Relaxed surfaces of PbBi2O6 (P-31m)

Miller indices refer to the conventional cell with roughly a = 5.6 Å, c = 5.3 Å. A slab's termination, or an adsorbate's site, needn't be the most stable one. Unless it was free, the lattice is the bulk crystal's, which may come from another functional.

A (0001) slab (12 Bi, 36 O and 6 Pb atoms), relaxed in r2SCAN+rVV10:
54
Lattice="5.6003 0 0 0 9.7 0 0 0 30.127" pbc="T T F"
Pb 0.028 0 7.588
O 1.69 2.866 8.602
O 1.69 6.834 8.602
O 2.007 0 8.703
O 4.584 1.662 8.736
O 4.915 4.85 8.672
O 4.584 8.038 8.736
Bi 0.023 3.257 9.799
Bi 0.023 6.443 9.799
Bi 2.767 1.638 9.872
Bi 2.767 8.062 9.872
O 3.849 3.075 10.95
O 3.849 6.625 10.95
O 3.464 0 11
O 1.019 1.834 11.044
O 0.788 4.85 10.98
O 1.019 7.866 11.044
Pb 2.786 4.85 12.432
Pb 0.009 0 12.465
O 2.069 0 13.9
O 4.56 1.798 13.905
O 1.767 3.058 13.911
O 4.885 4.85 13.91
O 1.767 6.642 13.911
O 4.56 7.902 13.905
Bi 2.799 1.617 15.063
Bi 0.001 3.233 15.064
Bi 0.001 6.467 15.064
Bi 2.799 8.084 15.063
O 3.516 0 16.217
O 1.033 1.792 16.216
O 3.84 3.052 16.222
O 0.731 4.85 16.227
O 3.84 6.648 16.222
O 1.033 7.908 16.216
Pb 0.014 0 17.695
Pb 2.791 4.85 17.662
O 2.013 0 19.147
O 1.781 3.016 19.083
O 4.937 4.85 19.128
O 1.781 6.684 19.083
O 4.552 1.775 19.177
O 4.552 7.925 19.177
Bi 2.778 1.593 20.328
Bi 0.033 3.212 20.255
Bi 0.033 6.488 20.255
Bi 2.778 8.107 20.328
O 3.816 3.188 21.391
O 0.793 4.85 21.424
O 3.816 6.512 21.391
O 3.486 0 21.455
O 1.11 1.984 21.525
O 1.11 7.716 21.525
Pb 2.773 4.85 22.539

A (0001) slab (16 Bi, 48 O and 8 Pb atoms), relaxed in r2SCAN+rVV10 with the first 22 atoms held:
72
Lattice="5.6003 0 0 0 9.7 0 0 0 35.3494" pbc="T T F"
Bi 2.8 1.617 15.064
Bi 0 3.233 15.064
Bi 0 6.467 15.064
Bi 2.8 8.083 15.064
O 3.526 0 16.22
O 1.037 1.796 16.22
O 3.837 3.054 16.22
O 0.726 4.85 16.22
O 3.837 6.646 16.22
O 1.037 7.904 16.22
Pb 0 0 17.675
Pb 2.8 4.85 17.675
O 2.074 0 19.129
O 4.563 1.796 19.129
O 1.763 3.054 19.129
O 4.874 4.85 19.129
O 1.763 6.646 19.129
O 4.563 7.904 19.129
Bi 2.8 1.617 20.286
Bi 0 3.233 20.286
Bi 0 6.467 20.286
Bi 2.8 8.083 20.286
Pb 0.026 0 7.588
O 1.69 2.868 8.603
O 1.69 6.832 8.603
O 2.002 0 8.709
O 4.584 1.66 8.74
O 4.915 4.85 8.671
O 4.584 8.04 8.74
Bi 0.022 3.258 9.799
Bi 0.022 6.443 9.799
Bi 2.765 1.64 9.874
Bi 2.765 8.06 9.874
O 3.459 0 11.002
O 1.017 1.835 11.046
O 3.849 3.075 10.951
O 0.788 4.85 10.981
O 3.849 6.625 10.951
O 1.017 7.865 11.046
Pb 2.784 4.85 12.438
Pb 0.01 0 12.461
O 2.065 0 13.908
O 4.563 1.793 13.907
O 1.765 3.053 13.908
O 4.884 4.85 13.906
O 1.765 6.647 13.908
O 4.563 7.907 13.907
O 3.517 0 21.444
O 1.035 1.797 21.441
O 3.838 3.057 21.442
O 0.735 4.85 21.441
O 3.838 6.643 21.442
O 1.035 7.903 21.441
Pb 0.016 0 22.912
Pb 2.79 4.85 22.889
O 1.783 3.015 24.303
O 4.941 4.85 24.348
O 1.783 6.685 24.303
O 2.012 0 24.368
O 4.552 1.775 24.398
O 4.552 7.925 24.398
Bi 0.036 3.21 25.475
Bi 0.036 6.49 25.475
Bi 2.778 1.592 25.55
Bi 2.778 8.108 25.55
O 3.816 3.19 26.609
O 0.798 4.85 26.641
O 3.816 6.51 26.609
O 3.485 0 26.678
O 1.111 1.982 26.747
O 1.111 7.718 26.747
Pb 2.774 4.85 27.761
